Relaxed structures from a DFT study of a Si dangling bond (backed by three O) near the interface of SiO2 on Si0.5Ge0.5(001) strained to Si

They can include metastable forms and reference structures, such as a clean host or a free molecule. Learned potentials proposed many of the starting structures, and made any amorphous part.

A periodic cell (Ge44H5O69Si89, net moment 1 μB), relaxed in r2SCAN:
207
Lattice="10.8886 0 0 0 10.8886 0 0.5626 0.159 30.5215" pbc="T T T"
O 2.862 8.141 0.153
O 8.383 2.655 0.253
Si 4.397 4.142 0.634
Si 1.699 7.063 0.627
Si 3.938 9.305 0.632
Si 1.325 1.228 0.708
Si 9.151 9.092 0.736
Si 7.283 1.533 0.76
Si 9.46 3.762 0.838
Si 7.509 7.339 0.752
Si 2.809 5.378 1.893
Ge 5.628 8.215 1.942
Ge 5.726 2.794 2.047
Si 8.324 5.485 1.987
Ge 0.141 8.226 1.976
Si 2.816 10.867 2.006
Si 8.284 10.809 2.108
Ge 0.111 2.615 2.183
Ge 4.217 6.755 3.316
Ge 4.223 1.382 3.358
Si 1.534 4.067 3.407
Ge 9.714 6.781 3.432
Si 1.496 9.547 3.438
Si 7.03 4.153 3.469
Si 6.885 9.542 3.481
Ge 9.621 1.249 3.56
Si 2.883 8.168 4.747
Si 2.894 2.754 4.795
Ge 5.568 5.424 4.836
Si 8.309 8.183 4.797
Si 8.327 2.755 4.854
Ge 0.174 5.388 4.856
Ge 0.149 10.801 4.935
Ge 5.539 10.891 4.867
Ge 1.553 1.375 6.23
Ge 6.968 1.388 6.248
Si 4.201 4.076 6.239
Ge 1.575 6.809 6.216
Ge 6.98 6.818 6.228
Si 4.161 9.505 6.22
Si 9.667 4.059 6.26
Si 9.615 9.476 6.275
Si 2.876 5.416 7.644
Si 8.306 5.402 7.623
Ge 0.154 8.162 7.644
Ge 5.582 8.209 7.636
Si 2.845 10.847 7.63
Si 8.294 10.86 7.645
Ge 0.165 2.738 7.669
Ge 5.59 2.766 7.659
Ge 4.185 1.353 9.017
Ge 9.654 6.761 9.034
Si 1.514 9.523 9.049
Ge 9.638 1.344 9.067
Si 1.552 4.078 9.057
Si 6.988 4.091 9.062
Ge 4.209 6.805 9.061
Si 6.953 9.545 9.055
Si 2.892 2.742 10.448
Si 8.305 8.167 10.396
Si 8.31 2.752 10.473
Ge 5.608 5.416 10.474
Ge 11.039 5.38 10.457
Si 2.859 8.206 10.453
Ge 11.029 10.84 10.479
Ge 5.556 10.889 10.45
Ge 1.544 6.779 11.847
Si 9.599 9.48 11.819
Ge 1.565 1.357 11.856
Ge 6.917 1.403 11.877
Si 4.225 4.07 11.87
Si 9.667 4.065 11.885
Ge 7.011 6.815 11.87
Si 4.173 9.57 11.858
Ge 10.964 8.117 13.21
Ge 5.59 8.245 13.201
Si 8.221 10.805 13.175
Ge 11.073 2.727 13.266
Si 2.914 5.413 13.255
Si 8.345 5.415 13.287
Si 2.869 10.888 13.324
Ge 5.565 2.794 13.377
Ge 9.605 1.248 14.502
Ge 4.273 6.851 14.625
Si 1.463 9.443 14.557
Si 1.596 4.077 14.653
Si 7.023 4.15 14.745
Si 6.914 9.542 14.674
Ge 4.175 1.393 14.828
Ge 9.646 6.781 14.759
Si 10.939 10.723 15.858
Si 8.376 2.659 15.966
Si 2.809 8.168 15.968
Ge 11.133 5.388 16.09
Ge 5.822 5.714 16.123
Si 8.27 8.239 16.077
Si 3.027 2.996 16.219
Ge 5.617 10.884 16.187
O 1.086 0.891 16.564
Si 10.083 3.612 17.241
Si 7.319 1.166 17.425
Si 4.24 4.601 17.358
Si 1.838 6.579 17.392
Si 3.979 9.595 17.372
Si 9.444 9.755 17.365
Si 0.806 2.006 17.708
O 2.302 2.655 17.709
Ge 6.952 7.19 17.775
O 3.076 5.634 17.911
O 8.417 10.928 17.916
H 3.06 10.548 18.056
O 5.024 3.968 18.638
H 9.66 3.998 18.599
O 6.821 2.008 18.733
O 1.124 7.208 18.714
O 10.006 8.959 18.688
Si 5.354 8.56 18.905
O 11.21 1.206 19.03
Si 6.338 3.409 19.387
O 7.562 4.482 19.41
Si 10.649 7.669 19.439
O 9.61 6.413 19.465
Si 8.026 6.034 19.647
O 5.945 9.869 19.73
O 4.811 7.53 20.073
Si 10.936 1.258 20.619
O 5.878 3.128 20.894
O 11.056 8.145 20.93
O 9.349 1.219 21
O 0.7 2.63 21.135
O 7.752 6.336 21.233
Si 5.65 10.442 21.224
O 0.707 10.794 21.237
O 4.651 0.819 21.281
O 3.282 3.012 21.504
Si 4.732 2.372 21.74
Si 4.605 7.696 21.678
O 7.045 10.948 21.835
O 1.609 5.001 21.881
Si 10.93 9.455 21.869
Si 1.798 3.38 22.043
O 3.077 7.295 22.017
Si 8.604 0.282 22.108
O 4.956 9.235 22.064
O 9.345 9.731 22.1
O 5.57 6.726 22.534
Si 7.064 6.132 22.692
Si 2.344 6.097 22.819
O 7.017 4.573 23.149
O 5.22 2.556 23.276
O 0.762 9.185 23.276
O 1.52 2.856 23.542
O 8.755 0.965 23.557
O 3.477 5.259 23.618
O 1.334 6.712 23.914
O 7.825 6.969 23.855
Si 6.224 3.522 24.107
H 1.984 3.244 24.292
Si 0.703 8.096 24.457
O 10.084 7.789 24.897
Si 8.098 1.212 25.005
O 7.221 2.573 24.952
O 5.363 4.396 25.167
Si 3.929 5.127 25.154
Si 8.624 7.232 25.238
O 7.183 10.81 25.419
O 1.518 8.711 25.705
O 2.77 4.192 25.808
O 4.018 6.583 25.839
O 9.322 1.433 26.037
O 8.744 5.825 26.05
O 7.93 8.366 26.172
O 5.412 8.854 26.22
Si 6.866 9.564 26.418
O 0.772 2.686 26.653
Si 4.54 7.672 26.922
Si 10.173 2.231 27.147
Si 2.047 3.564 27.11
Si 1.668 8.617 27.327
O 9.382 3.609 27.497
Si 8.982 5.184 27.519
O 3.263 8.382 27.621
O 3.125 2.626 27.859
O 5.286 4.165 27.922
O 6.92 10.181 27.922
O 5.445 6.845 27.996
O 1.133 10.007 28.012
O 1.633 4.797 28.063
O 10.179 6.028 28.247
O 5.391 1.46 28.259
O 10.371 1.191 28.383
O 7.61 5.333 28.352
Si 4.579 2.829 28.529
Si 6.025 5.456 28.595
Si 6.164 0.235 28.999
Si 0.6 5.522 29.068
Si 11.044 10.767 29.068
O 9.945 9.729 29.676
O 1.424 6.696 29.824
H 7.763 7.269 29.845
O 5.11 10.209 29.826
O 7.256 0.915 29.973
O 4.443 3.131 30.117
O 10.954 4.428 30.121
H 2.454 2.295 30.237
O 5.74 5.402 30.2
O 0.975 0.32 30.385

A periodic cell (Ge44H5O69Si89, charge +1), relaxed in HSE06:
207
Lattice="10.8886 0 0 0 10.8886 0 0.5626 0.159 30.5215" pbc="T T T"
O 2.861 8.167 0.122
O 8.389 2.666 0.259
Si 4.412 4.146 0.637
Si 1.703 7.079 0.586
Si 3.943 9.313 0.643
Si 1.348 1.246 0.736
Si 7.291 1.544 0.777
Si 7.505 7.338 0.786
Si 9.144 9.089 0.783
Si 9.439 3.786 0.87
Si 2.809 5.39 1.866
Si 8.305 5.488 2.028
Ge 0.147 8.21 1.978
Ge 5.622 8.219 1.958
Si 2.815 10.86 2.024
Ge 5.722 2.792 2.061
Si 8.28 10.819 2.128
Ge 0.105 2.627 2.187
Ge 4.202 6.758 3.317
Ge 4.22 1.381 3.373
Si 1.541 4.08 3.398
Ge 9.713 6.782 3.448
Si 1.493 9.539 3.446
Si 7.014 4.153 3.493
Si 6.881 9.549 3.494
Ge 9.62 1.258 3.573
Si 2.89 2.763 4.795
Ge 5.55 5.429 4.845
Si 2.877 8.167 4.755
Si 8.307 8.191 4.802
Si 8.32 2.76 4.866
Ge 0.18 5.387 4.861
Ge 0.146 10.8 4.939
Ge 5.535 10.893 4.882
Ge 1.551 1.379 6.229
Si 4.19 4.079 6.248
Ge 1.572 6.809 6.226
Ge 6.974 6.821 6.229
Si 4.155 9.504 6.225
Ge 6.965 1.389 6.259
Si 9.665 4.06 6.264
Si 9.609 9.479 6.282
Si 8.302 5.402 7.621
Ge 0.149 8.164 7.647
Ge 5.577 8.21 7.639
Si 2.841 10.848 7.63
Ge 0.16 2.737 7.67
Ge 5.585 2.77 7.663
Si 2.871 5.416 7.653
Si 8.291 10.861 7.652
Ge 4.18 1.353 9.019
Ge 9.648 6.761 9.034
Si 1.511 9.525 9.048
Ge 9.634 1.345 9.072
Si 1.548 4.077 9.059
Si 6.987 4.093 9.061
Ge 4.205 6.806 9.066
Si 6.949 9.545 9.057
Si 2.887 2.742 10.446
Si 8.299 8.167 10.394
Si 8.305 2.754 10.473
Ge 5.607 5.415 10.473
Ge 11.034 5.38 10.455
Si 2.853 8.209 10.452
Ge 11.026 10.839 10.478
Ge 5.553 10.889 10.45
Ge 1.54 6.779 11.846
Si 9.595 9.477 11.814
Ge 1.563 1.354 11.854
Ge 6.914 1.403 11.877
Si 4.221 4.068 11.863
Si 9.661 4.065 11.882
Ge 7.008 6.814 11.869
Si 4.166 9.572 11.855
Si 2.913 5.41 13.248
Ge 10.957 8.117 13.208
Ge 5.583 8.245 13.194
Si 8.22 10.799 13.168
Ge 11.069 2.726 13.258
Si 8.341 5.413 13.282
Si 2.865 10.885 13.322
Ge 5.557 2.792 13.371
Ge 9.605 1.245 14.494
Si 1.594 4.074 14.642
Ge 4.266 6.849 14.618
Si 1.46 9.443 14.554
Si 7.019 4.147 14.733
Si 6.911 9.539 14.664
Ge 4.169 1.392 14.823
Ge 9.639 6.778 14.755
Si 8.371 2.655 15.949
Si 10.933 10.718 15.854
Si 2.803 8.165 15.963
Ge 11.131 5.384 16.075
Ge 5.816 5.709 16.11
Si 8.258 8.234 16.07
Si 3.016 2.994 16.21
Ge 5.617 10.882 16.174
O 1.076 0.872 16.58
Si 10.076 3.607 17.221
Si 4.23 4.597 17.347
Si 7.319 1.165 17.409
Si 1.832 6.573 17.383
Si 3.978 9.595 17.357
Si 9.433 9.749 17.353
Si 0.799 2.005 17.701
O 2.29 2.654 17.696
Ge 6.941 7.18 17.765
O 3.071 5.632 17.901
O 8.415 10.929 17.9
H 3.067 10.545 18.052
O 5.021 3.97 18.626
H 9.644 4.006 18.572
O 6.818 2.012 18.713
O 1.113 7.2 18.704
O 9.998 8.953 18.677
Si 5.339 8.551 18.891
O 11.218 1.226 19.042
Si 6.329 3.404 19.371
O 7.551 4.476 19.423
Si 10.643 7.667 19.425
O 9.603 6.416 19.476
Si 8.02 6.027 19.636
O 5.929 9.847 19.736
O 4.773 7.53 20.059
Si 10.929 1.253 20.618
O 5.855 3.108 20.876
O 11.059 8.151 20.919
O 9.344 1.189 20.995
O 0.672 2.617 21.175
O 7.747 6.334 21.227
Si 5.645 10.413 21.225
O 0.714 10.797 21.248
O 4.656 0.794 21.304
O 3.267 2.974 21.527
Si 4.728 2.351 21.733
Si 4.59 7.684 21.658
O 7.049 10.895 21.839
O 1.609 4.972 21.897
Si 10.937 9.457 21.852
O 3.063 7.283 22.024
Si 8.6 0.26 22.1
Si 1.789 3.35 22.06
O 4.944 9.213 22.071
O 9.364 9.722 22.13
O 5.549 6.704 22.507
Si 7.044 6.123 22.665
Si 2.349 6.073 22.807
O 7.008 4.572 23.146
O 5.223 2.548 23.268
O 0.774 9.171 23.277
O 8.741 0.958 23.546
O 1.518 2.844 23.568
O 3.475 5.26 23.63
O 7.779 6.967 23.848
O 1.334 6.683 23.918
Si 6.222 3.514 24.093
H 1.977 3.253 24.303
Si 0.647 8.042 24.392
O 7.222 2.576 24.945
O 10.05 7.774 24.864
Si 8.104 1.224 24.989
O 5.357 4.378 25.165
Si 3.935 5.114 25.152
Si 8.586 7.219 25.214
O 7.205 10.824 25.444
O 1.426 8.614 25.743
O 2.763 4.229 25.836
O 4.042 6.583 25.838
O 9.347 1.456 26.001
O 8.737 5.823 26.03
O 7.928 8.363 26.161
O 5.428 8.866 26.24
Si 6.897 9.581 26.433
O 0.812 2.659 26.671
Si 4.631 7.629 26.902
Si 10.191 2.239 27.118
Si 2.077 3.552 27.131
Si 1.917 8.966 27.169
O 9.422 3.621 27.477
Si 9.022 5.194 27.493
O 3.299 8.377 27.594
O 3.185 2.615 27.828
O 5.365 4.147 27.919
O 6.938 10.17 27.94
O 5.475 6.82 28.004
O 1.1 9.943 28.05
O 1.656 4.741 28.126
O 10.258 6.042 28.152
O 10.37 1.161 28.332
O 5.422 1.448 28.262
O 7.67 5.357 28.354
Si 4.629 2.827 28.526
Si 6.087 5.432 28.613
Si 6.189 0.232 29.022
Si 0.615 5.531 29.072
Si 11.001 10.799 29.121
O 1.451 6.763 29.723
O 9.947 9.737 29.706
O 5.118 10.214 29.829
H 7.788 7.271 29.871
O 7.278 0.916 29.984
O 4.461 3.151 30.097
O 10.903 4.529 30.158
O 5.785 5.389 30.201
O 1.023 0.357 30.34
H 2.513 2.305 30.278

A periodic cell (Ge44H5O69Si89, net moment 1 μB), relaxed in HSE06:
207
Lattice="10.8886 0 0 0 10.8886 0 0.5626 0.159 30.5215" pbc="T T T"
O 2.87 8.137 0.17
O 8.381 2.659 0.275
Si 4.405 4.152 0.635
Si 1.708 7.06 0.635
Si 3.942 9.301 0.648
Si 1.331 1.216 0.716
Si 9.159 9.097 0.749
Si 7.285 1.533 0.772
Si 7.52 7.339 0.776
Si 9.457 3.764 0.857
Si 2.821 5.384 1.901
Si 8.325 5.484 2.009
Ge 0.145 8.221 1.985
Ge 5.635 8.213 1.956
Si 2.811 10.853 2.02
Ge 5.722 2.792 2.053
Si 8.286 10.809 2.118
Ge 0.12 2.612 2.186
Ge 4.22 6.758 3.328
Ge 4.218 1.379 3.363
Si 1.544 4.068 3.408
Ge 9.716 6.782 3.443
Si 7.027 4.15 3.478
Si 1.496 9.539 3.451
Si 6.89 9.543 3.49
Ge 9.624 1.251 3.566
Si 2.895 2.755 4.8
Ge 5.567 5.423 4.844
Si 2.885 8.166 4.756
Si 8.311 8.185 4.802
Si 8.327 2.756 4.857
Ge 0.18 5.385 4.858
Ge 0.148 10.799 4.941
Ge 5.538 10.891 4.871
Ge 1.554 1.375 6.233
Si 4.199 4.076 6.244
Ge 1.577 6.806 6.222
Ge 6.982 6.818 6.232
Si 4.161 9.506 6.224
Ge 6.968 1.387 6.25
Si 9.668 4.059 6.261
Si 9.613 9.476 6.281
Si 2.876 5.414 7.648
Si 8.308 5.4 7.622
Ge 0.154 8.161 7.644
Ge 5.581 8.209 7.637
Si 2.845 10.845 7.631
Si 8.293 10.859 7.647
Ge 0.163 2.738 7.669
Ge 5.591 2.766 7.66
Ge 4.185 1.353 9.017
Ge 9.654 6.76 9.034
Si 1.515 9.523 9.046
Ge 9.636 1.345 9.068
Si 1.552 4.077 9.056
Si 6.991 4.091 9.059
Ge 4.208 6.805 9.063
Si 6.953 9.545 9.055
Si 2.891 2.742 10.444
Si 8.303 8.167 10.391
Ge 5.557 10.889 10.449
Si 8.307 2.753 10.472
Ge 5.609 5.415 10.47
Ge 11.039 5.38 10.455
Si 2.856 8.207 10.451
Ge 11.028 10.839 10.474
Ge 1.565 1.354 11.85
Ge 1.543 6.78 11.847
Si 9.597 9.479 11.812
Ge 6.916 1.403 11.877
Si 4.224 4.069 11.861
Si 9.663 4.066 11.879
Ge 7.01 6.815 11.865
Si 4.168 9.572 11.852
Si 2.917 5.411 13.247
Ge 10.96 8.121 13.207
Ge 5.584 8.245 13.191
Si 8.222 10.799 13.167
Ge 11.071 2.727 13.254
Si 8.343 5.415 13.279
Si 2.868 10.887 13.318
Ge 5.559 2.794 13.372
Ge 9.607 1.247 14.491
Si 1.595 4.075 14.637
Ge 4.27 6.851 14.618
Si 1.463 9.447 14.553
Si 7.019 4.152 14.733
Si 6.91 9.54 14.662
Ge 4.169 1.392 14.822
Ge 9.638 6.782 14.751
Si 8.372 2.659 15.944
Si 10.935 10.723 15.852
Si 2.806 8.167 15.961
Ge 11.132 5.387 16.067
Ge 5.821 5.716 16.114
Si 8.253 8.234 16.068
Si 3.015 2.996 16.207
Ge 5.616 10.882 16.175
O 1.072 0.876 16.584
Si 10.076 3.613 17.213
Si 4.232 4.599 17.343
Si 9.43 9.751 17.343
Si 7.319 1.169 17.405
Si 1.832 6.575 17.378
Si 3.98 9.593 17.363
Si 0.795 2.012 17.704
O 2.288 2.661 17.692
Ge 6.945 7.186 17.776
O 3.071 5.634 17.891
O 8.414 10.931 17.889
H 3.063 10.548 18.041
O 5.025 3.97 18.616
H 9.641 4.017 18.561
O 6.821 2.019 18.704
O 1.109 7.201 18.692
O 9.996 8.948 18.655
Si 5.345 8.56 18.903
O 11.2 1.247 19.042
Si 6.331 3.408 19.371
O 7.553 4.482 19.412
Si 10.642 7.671 19.421
O 9.604 6.417 19.465
Si 8.024 6.029 19.652
O 5.93 9.866 19.729
O 4.796 7.536 20.067
Si 10.93 1.274 20.628
O 5.858 3.115 20.87
O 11.057 8.166 20.901
O 9.346 1.225 21.012
O 0.688 2.639 21.162
O 7.761 6.325 21.238
Si 5.647 10.433 21.223
O 0.705 10.807 21.228
O 4.65 0.809 21.287
O 3.272 2.996 21.515
Si 4.726 2.362 21.733
Si 4.605 7.692 21.673
O 7.049 10.931 21.823
O 1.613 4.997 21.901
Si 10.933 9.465 21.851
O 3.082 7.287 22.018
Si 8.602 0.277 22.107
Si 1.797 3.377 22.062
O 4.957 9.228 22.063
O 9.352 9.734 22.091
O 5.577 6.724 22.517
Si 7.065 6.129 22.692
Si 2.347 6.099 22.828
O 7.007 4.573 23.153
O 5.226 2.55 23.261
O 0.766 9.186 23.254
O 8.741 0.946 23.561
O 1.524 2.854 23.56
O 3.476 5.266 23.631
O 1.339 6.726 23.914
O 7.816 6.963 23.863
Si 6.219 3.515 24.102
H 1.978 3.248 24.308
Si 0.699 8.11 24.444
O 7.218 2.569 24.941
O 10.079 7.801 24.868
Si 8.096 1.212 25.007
O 5.348 4.369 25.166
Si 3.929 5.123 25.162
Si 8.629 7.24 25.233
O 7.185 10.819 25.444
O 1.501 8.731 25.695
O 2.76 4.207 25.821
O 4.043 6.575 25.841
O 9.328 1.45 26.024
O 8.766 5.843 26.054
O 7.94 8.378 26.166
O 5.424 8.847 26.233
Si 6.871 9.567 26.431
O 0.779 2.683 26.669
Si 4.546 7.668 26.925
Si 10.175 2.233 27.144
Si 2.051 3.564 27.122
Si 1.665 8.622 27.313
O 9.388 3.615 27.491
Si 8.995 5.19 27.517
O 3.258 8.379 27.599
O 3.142 2.633 27.856
O 5.315 4.158 27.931
O 6.913 10.179 27.936
O 5.437 6.838 28.008
O 1.128 9.999 28.015
O 1.634 4.779 28.09
O 10.194 6.023 28.249
O 5.393 1.461 28.287
O 7.621 5.351 28.343
O 10.362 1.179 28.368
Si 4.589 2.836 28.537
Si 6.039 5.456 28.599
Si 6.167 0.234 29.017
Si 0.604 5.519 29.083
Si 11.042 10.766 29.065
O 9.951 9.732 29.691
O 1.436 6.687 29.835
H 7.78 7.258 29.87
O 5.119 10.213 29.852
O 7.26 0.913 29.987
O 4.432 3.156 30.117
O 10.942 4.446 30.144
O 5.761 5.398 30.202
H 2.499 2.273 30.261
O 0.975 0.335 30.372

A periodic cell (Ge44H5O69Si89, charge -1), relaxed in HSE06:
207
Lattice="10.8886 0 0 0 10.8886 0 0.5626 0.159 30.5215" pbc="T T T"
O 8.453 2.801 0.176
O 2.963 8.206 0.245
Si 1.358 1.166 0.619
Si 9.512 4.021 0.601
Si 7.378 1.663 0.685
Si 4.411 4.225 0.661
Si 1.808 7.118 0.708
Si 4.011 9.378 0.71
Si 7.534 7.388 0.825
Si 9.155 9.146 0.805
Ge 0.185 2.775 1.936
Si 2.832 0.024 2.038
Ge 5.787 2.859 2.017
Si 2.906 5.476 1.988
Si 8.368 5.536 2.012
Ge 0.19 8.284 1.992
Ge 5.689 8.296 2.01
Si 8.326 0.04 2.096
Ge 4.269 1.449 3.339
Ge 9.727 1.42 3.437
Si 1.575 4.108 3.368
Ge 4.295 6.84 3.389
Ge 9.758 6.843 3.441
Si 7.068 4.213 3.472
Si 1.526 9.599 3.469
Si 6.954 9.649 3.498
Si 2.932 2.813 4.778
Si 8.39 2.82 4.821
Ge 0.216 5.423 4.839
Si 2.92 8.232 4.781
Si 8.363 8.261 4.797
Ge 0.173 0.033 4.886
Ge 5.566 0.069 4.872
Ge 5.632 5.481 4.868
Ge 1.601 1.431 6.224
Ge 7.027 1.445 6.224
Si 4.236 4.132 6.236
Ge 1.611 6.843 6.216
Ge 7.042 6.884 6.239
Si 4.2 9.567 6.237
Si 9.706 4.113 6.257
Si 9.663 9.569 6.252
Ge 5.637 2.815 7.641
Si 8.353 5.452 7.627
Ge 0.192 8.224 7.618
Ge 5.619 8.257 7.64
Si 2.878 10.897 7.638
Si 8.327 10.91 7.641
Ge 0.202 2.785 7.663
Si 2.91 5.457 7.651
Ge 4.231 1.402 9.011
Ge 9.698 6.818 9.027
Si 1.551 9.56 9.047
Ge 9.674 1.387 9.065
Si 1.587 4.117 9.06
Si 7.026 4.135 9.057
Ge 4.243 6.847 9.065
Si 6.991 9.589 9.056
Si 2.927 2.776 10.445
Si 8.334 8.202 10.394
Si 8.337 2.787 10.472
Ge 5.637 5.446 10.472
Ge 11.07 5.421 10.453
Si 2.884 8.238 10.458
Ge 5.587 10.923 10.45
Ge 11.056 10.867 10.475
Ge 1.599 1.379 11.848
Si 9.628 9.503 11.82
Ge 6.949 1.428 11.882
Si 4.253 4.098 11.87
Si 9.694 4.097 11.88
Ge 1.572 6.804 11.86
Ge 7.041 6.84 11.868
Si 4.199 9.6 11.857
Ge 10.975 8.13 13.223
Ge 5.607 8.261 13.197
Si 8.252 10.818 13.177
Ge 11.098 2.745 13.255
Si 2.936 5.424 13.263
Si 8.367 5.432 13.287
Si 2.889 10.904 13.324
Ge 5.585 2.813 13.376
Ge 9.643 1.259 14.503
Ge 4.29 6.864 14.627
Si 1.482 9.459 14.559
Si 1.615 4.08 14.658
Si 7.05 4.157 14.742
Si 6.944 9.544 14.666
Ge 4.192 1.409 14.825
Ge 9.657 6.782 14.778
Si 10.948 10.714 15.872
Si 8.405 2.662 15.96
Si 2.813 8.171 15.969
Ge 11.144 5.37 16.101
Ge 5.828 5.705 16.117
Si 8.258 8.223 16.098
Si 3.019 2.984 16.236
Ge 5.643 10.89 16.16
O 1.082 0.855 16.626
Si 10.104 3.584 17.267
Si 4 9.614 17.337
Si 7.34 1.163 17.401
Si 4.236 4.595 17.354
Si 1.837 6.58 17.4
Si 9.444 9.733 17.372
O 2.303 2.634 17.724
Si 0.819 1.964 17.776
Ge 6.934 7.159 17.792
O 3.08 5.636 17.898
O 8.434 10.928 17.898
H 3.094 10.571 18.026
O 5.031 3.973 18.628
H 9.647 4.006 18.601
O 6.821 2.009 18.691
O 1.11 7.196 18.717
O 10.008 8.942 18.694
Si 5.307 8.533 18.881
O 0.379 1.156 19.107
Si 6.325 3.383 19.383
O 7.548 4.455 19.438
O 9.596 6.404 19.468
Si 10.643 7.655 19.461
Si 8.02 6.005 19.67
O 5.935 9.79 19.742
O 4.629 7.532 19.99
Si 10.94 1.154 20.693
O 5.838 3.04 20.862
O 9.342 1.089 21.01
O 11.048 8.103 20.956
O 0.666 2.526 21.24
O 7.755 6.306 21.25
Si 5.636 10.335 21.243
O 4.653 0.72 21.294
O 0.703 10.702 21.347
O 3.259 2.886 21.513
Si 4.49 7.615 21.608
Si 4.721 2.276 21.739
O 1.611 4.891 21.876
O 7.037 10.815 21.851
O 2.973 7.237 22.005
O 4.92 9.12 22.049
Si 10.92 9.357 21.974
Si 8.589 0.177 22.135
Si 1.8 3.283 22.095
O 9.333 9.634 22.16
O 5.456 6.557 22.329
Si 6.955 6.066 22.651
Si 2.287 6.016 22.823
O 6.967 4.509 23.11
O 5.231 2.466 23.258
O 0.69 9.037 23.402
O 8.723 0.897 23.559
O 1.567 2.788 23.605
O 3.459 5.237 23.615
O 1.222 6.558 23.889
O 7.526 6.967 23.858
Si 6.208 3.456 24.095
H 2 3.211 24.354
Si 0.534 7.875 24.533
O 9.87 7.553 24.744
O 7.222 2.526 24.933
Si 8.086 1.16 25.015
O 5.324 4.305 25.142
Si 3.919 5.09 25.148
Si 8.404 7.129 25.215
O 7.15 10.777 25.43
O 2.746 4.176 25.791
O 4.089 6.543 25.805
O 1.21 8.29 25.909
O 9.331 1.383 26.014
O 8.417 5.688 25.967
O 7.824 8.323 26.162
O 5.313 8.883 26.307
Si 6.793 9.55 26.447
O 0.743 2.732 26.682
Si 4.473 7.633 26.95
Si 10.165 2.194 27.139
Si 2.001 3.644 27.135
Si 8.899 5.121 27.43
O 9.291 3.534 27.458
Si 1.462 8.141 27.547
O 3.132 8.171 27.634
O 10.115 6.084 27.838
O 3.084 2.712 27.897
O 6.883 10.235 27.924
O 5.282 4.188 27.956
O 1.621 4.908 28.016
O 5.456 6.849 27.994
O 0.995 9.655 28.108
O 10.432 1.087 28.311
O 5.329 1.51 28.341
O 7.616 5.309 28.402
Si 4.528 2.894 28.581
Si 6.036 5.476 28.612
Si 0.653 6.039 28.733
Si 6.187 0.311 29.022
Si 11.028 10.642 29.048
O 9.844 9.761 29.743
O 7.322 1.037 29.916
O 10.724 4.953 29.89
H 7.798 7.319 29.915
O 5.208 10.287 29.93
O 1.616 6.633 29.983
H 2.592 2.062 30.085
O 4.379 3.241 30.163
O 5.752 5.462 30.218
O 0.983 0.24 30.351
